Relaxed structures: Pm-3m TbZn(110) on P-62m Pd2Si(10-10)

4 cells of TbZn(110) on 3 of Pd2Si(10-10), with [001] along [0001]; the film is strained by −1.5% and −3.3% in the plane and +1.7% along its normal. The learned potential PET-MAD placed the film on the substrate, for up to three pairs of terminations. DFT then relaxed up to 6 Å on each side of the interface, with the rest of the substrate held and the rest of the film rigid, and the same atoms of each slab alone.

The interface (54 Pd, 27 Si, 20 Tb and 20 Zn atoms), relaxed in r2SCAN+rVV10:
121
Lattice="3.4917 0 0 0 19.3968 0 0 0 40.96" pbc="T T F"
Pd 1.746 1.715 6.715
Pd 1.746 8.18 6.715
Pd 1.746 14.646 6.715
Si 0.001 3.35 6.777
Si 0.001 9.816 6.777
Si 0.001 16.281 6.777
Pd 0.002 5.903 7.04
Pd 0.002 12.369 7.04
Pd 0.002 18.834 7.04
Pd 1.746 4.128 8.216
Pd 1.746 10.594 8.216
Pd 1.746 17.06 8.216
Si 1.748 0.089 8.55
Si 1.748 6.555 8.55
Si 1.748 13.021 8.55
Pd 3.491 2.016 8.964
Pd 3.491 8.481 8.964
Pd 3.491 14.947 8.964
Pd 0 5.158 10.145
Pd 0 11.624 10.145
Pd 0 18.089 10.145
Si 1.749 3.237 10.465
Si 1.749 9.702 10.465
Si 1.749 16.168 10.465
Pd 1.746 0.843 10.82
Pd 1.746 7.308 10.82
Pd 1.746 13.774 10.82
Si 0 0 12.311
Pd 0 2.544 12.311
Pd 1.746 4.753 12.311
Si 0 6.466 12.311
Pd 0 9.009 12.311
Pd 1.746 11.219 12.311
Si 0 12.931 12.311
Pd 0 15.475 12.311
Pd 1.746 17.684 12.311
Pd 1.746 0.856 13.794
Pd 1.746 7.322 13.794
Pd 1.746 13.787 13.794
Si 1.746 3.233 14.177
Si 1.746 9.698 14.177
Si 1.746 16.164 14.177
Pd 0 5.194 14.514
Pd 0 11.659 14.514
Pd 0 18.125 14.514
Pd 0 1.961 15.707
Pd 0 8.427 15.707
Pd 0 14.892 15.707
Si 1.746 0 16.044
Si 1.746 6.466 16.044
Si 1.746 12.931 16.044
Pd 1.746 4.089 16.427
Pd 1.746 10.555 16.427
Pd 1.746 17.02 16.427
Pd 0 12.249 17.849
Pd 1.746 1.503 17.889
Si 0 3.213 17.891
Pd 0 5.777 17.876
Pd 1.746 8.008 17.9
Si 0 9.702 17.905
Pd 1.746 14.504 17.874
Si 0 16.196 17.955
Pd 0 18.674 17.978
Pd 1.746 3.984 19.378
Pd 1.746 10.575 19.392
Pd 1.746 17.003 19.523
Si 1.746 12.915 19.616
Si 1.746 6.503 19.737
Si 1.746 19.343 19.733
Pd 3.491 1.861 20.119
Pd 0 8.41 20.126
Pd 3.491 14.816 20.105
Pd 0 5.349 20.919
Si 1.745 3.022 21.618
Si 1.745 9.588 21.578
Pd 3.491 11.261 21.688
Si 1.745 15.835 21.697
Pd 1.745 13.447 21.866
Pd 3.491 17.527 21.864
Pd 1.745 0.608 21.976
Pd 1.746 7.238 22.108
Tb 3.49 4.895 23.556
Zn 1.745 11.773 23.822
Tb 3.491 9.196 23.893
Tb 3.491 14.451 23.899
Zn 1.745 17.002 23.928
Tb 3.49 0.049 24.097
Zn 1.744 2.497 24.093
Zn 1.744 6.972 24.603
Zn 1.744 4.689 26.112
Zn 1.744 9.386 26.441
Tb 3.49 11.873 26.452
Tb 3.49 16.797 26.525
Tb 3.49 2.315 26.569
Zn 1.744 14.335 26.59
Zn 1.744 19.239 26.662
Tb 3.49 6.997 26.788
Zn 1.744 2.239 29.102
Tb 3.49 4.663 29.102
Zn 1.744 7.088 29.102
Tb 3.49 9.512 29.102
Zn 1.744 11.937 29.102
Tb 3.49 14.362 29.102
Zn 1.744 16.786 29.102
Tb 3.49 19.211 29.102
Tb 3.489 2.235 31.609
Tb 3.489 7.084 31.609
Tb 3.489 11.933 31.609
Tb 3.489 16.782 31.609
Zn 1.748 4.661 31.761
Zn 1.748 9.51 31.761
Zn 1.748 14.36 31.761
Zn 1.748 19.209 31.761
Zn 1.742 2.233 34.044
Zn 1.742 7.082 34.044
Zn 1.742 11.932 34.044
Zn 1.742 16.781 34.044
Tb 3.489 4.659 34.253
Tb 3.489 9.508 34.253
Tb 3.489 14.357 34.253
Tb 3.489 19.206 34.253

The strained slab of Pm-3m TbZn(110) alone (20 Tb and 20 Zn atoms), relaxed in r2SCAN+rVV10:
40
Lattice="3.4917 0 0 0 19.3968 0 0 0 24" pbc="T T F"
Tb 3.49 4.71 6.901
Tb 3.49 9.56 6.901
Tb 3.49 14.409 6.901
Tb 3.49 19.258 6.901
Zn 1.745 2.286 7.112
Zn 1.745 7.135 7.112
Zn 1.745 11.984 7.112
Zn 1.745 16.833 7.112
Zn 1.745 4.712 9.334
Zn 1.745 9.561 9.334
Zn 1.745 14.41 9.334
Zn 1.745 19.259 9.334
Tb 3.491 2.287 9.516
Tb 3.491 7.136 9.516
Tb 3.491 11.985 9.516
Tb 3.491 16.834 9.516
Zn 1.745 2.289 11.998
Tb 3.491 4.713 11.998
Zn 1.745 7.138 11.998
Tb 3.491 9.563 11.998
Zn 1.745 11.987 11.998
Tb 3.491 14.412 11.998
Zn 1.745 16.837 11.998
Tb 3.491 19.261 11.998
Tb 3.49 2.285 14.505
Tb 3.49 7.134 14.505
Tb 3.49 11.984 14.505
Tb 3.49 16.833 14.505
Zn 1.748 4.711 14.657
Zn 1.748 9.56 14.657
Zn 1.748 14.41 14.657
Zn 1.748 19.259 14.657
Zn 1.742 2.283 16.94
Zn 1.742 7.133 16.94
Zn 1.742 11.982 16.94
Zn 1.742 16.831 16.94
Tb 3.489 4.709 17.149
Tb 3.489 9.558 17.149
Tb 3.489 14.408 17.149
Tb 3.489 19.257 17.149

The interface (54 Pd, 27 Si, 20 Tb and 20 Zn atoms), relaxed in r2SCAN+rVV10:
121
Lattice="3.4917 0 0 0 19.3968 0 0 0 40.96" pbc="T T F"
Pd 3.489 4.78 6.726
Pd 3.489 11.245 6.726
Pd 3.489 17.711 6.726
Si 1.745 3.169 6.986
Si 1.745 9.635 6.986
Si 1.745 16.101 6.986
Pd 1.743 0.768 7.2
Pd 1.743 7.233 7.2
Pd 1.743 13.699 7.2
Pd 3.49 2.493 8.688
Si 3.489 6.455 8.668
Pd 3.49 8.958 8.688
Si 3.489 12.921 8.668
Pd 3.49 15.424 8.688
Si 3.489 19.387 8.668
Pd 1.744 4.771 8.855
Pd 1.744 11.237 8.855
Pd 1.744 17.703 8.855
Pd 1.744 0.859 10.203
Pd 1.744 7.324 10.203
Pd 1.744 13.79 10.203
Si 1.753 3.208 10.627
Si 1.753 9.674 10.627
Si 1.753 16.139 10.627
Pd 3.491 5.247 10.995
Pd 3.491 11.713 10.995
Pd 3.491 18.179 10.995
Pd 0 1.961 12.118
Pd 0 8.427 12.118
Pd 0 14.892 12.118
Si 1.746 0 12.455
Si 1.746 6.466 12.455
Si 1.746 12.931 12.455
Pd 1.746 4.089 12.838
Pd 1.746 10.555 12.838
Pd 1.746 17.02 12.838
Pd 1.746 1.52 14.322
Si 0 3.233 14.322
Pd 0 5.777 14.322
Pd 1.746 7.986 14.322
Si 0 9.698 14.322
Pd 0 12.242 14.322
Pd 1.746 14.452 14.322
Si 0 16.164 14.322
Pd 0 18.708 14.322
Pd 1.746 4.089 15.805
Pd 1.746 10.555 15.805
Pd 1.746 17.02 15.805
Si 1.746 0 16.188
Si 1.746 6.466 16.188
Si 1.746 12.931 16.188
Pd 0 1.961 16.524
Pd 0 8.427 16.524
Pd 0 14.892 16.524
Pd 0.001 11.742 17.613
Pd 0 5.238 17.679
Pd 0 18.242 17.688
Si 1.746 3.225 18.024
Si 1.746 9.671 17.996
Si 1.747 16.188 18.024
Pd 1.746 7.325 18.446
Pd 1.747 13.808 18.418
Pd 1.747 0.911 18.549
Pd 1.746 4.742 19.842
Pd 1.747 11.224 19.776
Si 0.001 12.89 19.841
Si 0 6.514 19.895
Pd 0.001 9.014 19.887
Pd 0.001 15.409 19.88
Pd 1.747 17.69 19.881
Si 0.001 19.384 20.054
Pd 0.002 2.5 20.189
Pd 1.748 13.572 21.4
Pd 1.746 7.361 21.475
Pd 1.748 0.672 21.651
Si 1.749 9.751 21.671
Si 1.747 15.885 21.654
Si 1.749 3.198 21.832
Pd 3.49 5.139 21.964
Pd 0.003 11.403 22.022
Pd 0.001 17.452 22.022
Tb 0.003 14.056 23.69
Zn 1.753 6.399 23.847
Tb 0.004 8.828 23.865
Zn 1.756 1.853 24.023
Zn 1.749 11.459 23.956
Zn 1.751 16.562 24.076
Tb 0.009 19.019 24.138
Tb 0.012 4.049 24.328
Zn 1.751 13.88 26.302
Zn 1.751 9.087 26.438
Tb 0.005 11.479 26.444
Tb 0.005 6.649 26.515
Tb 0.005 16.306 26.53
Tb 0.005 1.757 26.601
Zn 1.752 18.701 26.628
Zn 1.753 4.22 26.758
Zn 1.753 1.768 29.066
Tb 0.007 4.193 29.066
Zn 1.753 6.617 29.066
Tb 0.007 9.042 29.066
Zn 1.753 11.467 29.066
Tb 0.007 13.891 29.066
Zn 1.753 16.316 29.066
Tb 0.007 18.741 29.066
Tb 0.006 1.764 31.572
Tb 0.006 6.614 31.572
Tb 0.006 11.463 31.572
Tb 0.006 16.312 31.572
Zn 1.756 4.191 31.724
Zn 1.756 9.04 31.724
Zn 1.756 13.889 31.724
Zn 1.756 18.738 31.724
Zn 1.75 1.763 34.007
Zn 1.75 6.612 34.007
Zn 1.75 11.461 34.007
Zn 1.75 16.31 34.007
Tb 0.005 4.189 34.216
Tb 0.005 9.038 34.216
Tb 0.005 13.887 34.216
Tb 0.005 18.736 34.216

The interface (54 Pd, 27 Si, 20 Tb and 20 Zn atoms), relaxed in r2SCAN+rVV10:
121
Lattice="3.4917 0 0 0 19.3968 0 0 0 40.96" pbc="T T F"
Pd 1.741 4.073 6.629
Pd 1.741 10.538 6.629
Pd 1.741 17.004 6.629
Si 1.747 6.448 7.048
Si 1.747 12.914 7.048
Si 1.747 19.379 7.048
Pd 3.491 1.794 7.297
Pd 3.491 8.26 7.297
Pd 3.491 14.726 7.297
Pd 3.491 5.278 8.463
Pd 3.491 11.744 8.463
Pd 3.491 18.21 8.463
Si 1.752 3.245 8.765
Si 1.752 9.711 8.765
Si 1.752 16.176 8.765
Pd 1.745 0.9 9.282
Pd 1.745 7.366 9.282
Pd 1.745 13.831 9.282
Pd 0 2.581 10.734
Pd 1.746 4.751 10.652
Si 0 6.459 10.71
Pd 0 9.047 10.734
Pd 1.746 11.217 10.652
Si 0 12.924 10.71
Pd 0 15.512 10.734
Pd 1.746 17.683 10.652
Si 0 19.39 10.71
Pd 1.746 0.856 12.159
Pd 1.746 7.322 12.159
Pd 1.746 13.787 12.159
Si 1.746 3.233 12.543
Si 1.746 9.698 12.543
Si 1.746 16.164 12.543
Pd 0 5.194 12.879
Pd 0 11.659 12.879
Pd 0 18.125 12.879
Pd 0 1.961 14.072
Pd 0 8.427 14.072
Pd 0 14.892 14.072
Si 1.746 0 14.409
Si 1.746 6.466 14.409
Si 1.746 12.931 14.409
Pd 1.746 4.089 14.793
Pd 1.746 10.555 14.793
Pd 1.746 17.02 14.793
Pd 1.746 1.52 16.275
Si 0 3.233 16.275
Pd 0 5.777 16.275
Pd 1.746 7.986 16.275
Si 0 9.698 16.275
Pd 0 12.242 16.275
Pd 1.746 14.452 16.275
Si 0 16.164 16.275
Pd 0 18.708 16.275
Pd 1.746 10.534 17.724
Pd 1.746 4.095 17.765
Pd 1.746 16.935 17.812
Si 1.745 0.053 18.107
Si 1.747 6.438 18.097
Si 1.746 12.871 18.103
Pd 0 2.007 18.525
Pd 0 8.401 18.459
Pd 0.001 14.764 18.498
Pd 0 18.461 19.359
Pd 0.001 11.465 19.723
Pd 0.001 5.078 19.79
Si 1.747 9.665 19.96
Si 1.747 15.895 19.985
Si 1.747 3.335 20.073
Pd 1.747 7.254 20.318
Pd 1.747 13.57 20.409
Pd 1.746 0.954 20.487
Pd 1.745 17.739 21.39
Pd 0.001 9 21.588
Pd 0.001 2.68 21.72
Pd 0.001 15.368 21.755
Si 0 0.127 21.943
Si 0.001 6.577 21.858
Si 0.001 12.788 21.869
Pd 1.747 11.09 22.046
Pd 1.747 4.944 22.107
Tb 1.747 8.054 23.857
Zn 0.002 10.602 23.949
Tb 1.75 17.706 23.978
Tb 1.748 2.928 24.055
Zn 0.002 5.461 24.136
Tb 1.748 13.199 24.159
Zn 0.003 0.59 24.422
Zn 0.003 15.471 24.4
Zn 0.002 8.075 26.468
Tb 1.748 10.513 26.534
Zn 0.003 17.806 26.465
Zn 0.002 3.246 26.569
Tb 1.748 5.648 26.604
Zn 0.002 12.941 26.628
Tb 1.748 0.805 26.748
Tb 1.748 15.402 26.739
Zn 0.002 0.81 29.164
Tb 1.748 3.235 29.164
Zn 0.002 5.659 29.164
Tb 1.748 8.084 29.164
Zn 0.002 10.508 29.164
Tb 1.748 12.933 29.164
Zn 0.002 15.358 29.164
Tb 1.748 17.782 29.164
Tb 1.747 0.806 31.67
Tb 1.747 5.655 31.67
Tb 1.747 10.505 31.67
Tb 1.747 15.354 31.67
Zn 0.006 3.232 31.823
Zn 0.006 8.082 31.823
Zn 0.006 12.931 31.823
Zn 0.006 17.78 31.823
Zn 0 0.805 34.105
Zn 0 5.654 34.105
Zn 0 10.503 34.105
Zn 0 15.352 34.105
Tb 1.747 3.23 34.315
Tb 1.747 8.079 34.315
Tb 1.747 12.929 34.315
Tb 1.747 17.778 34.315
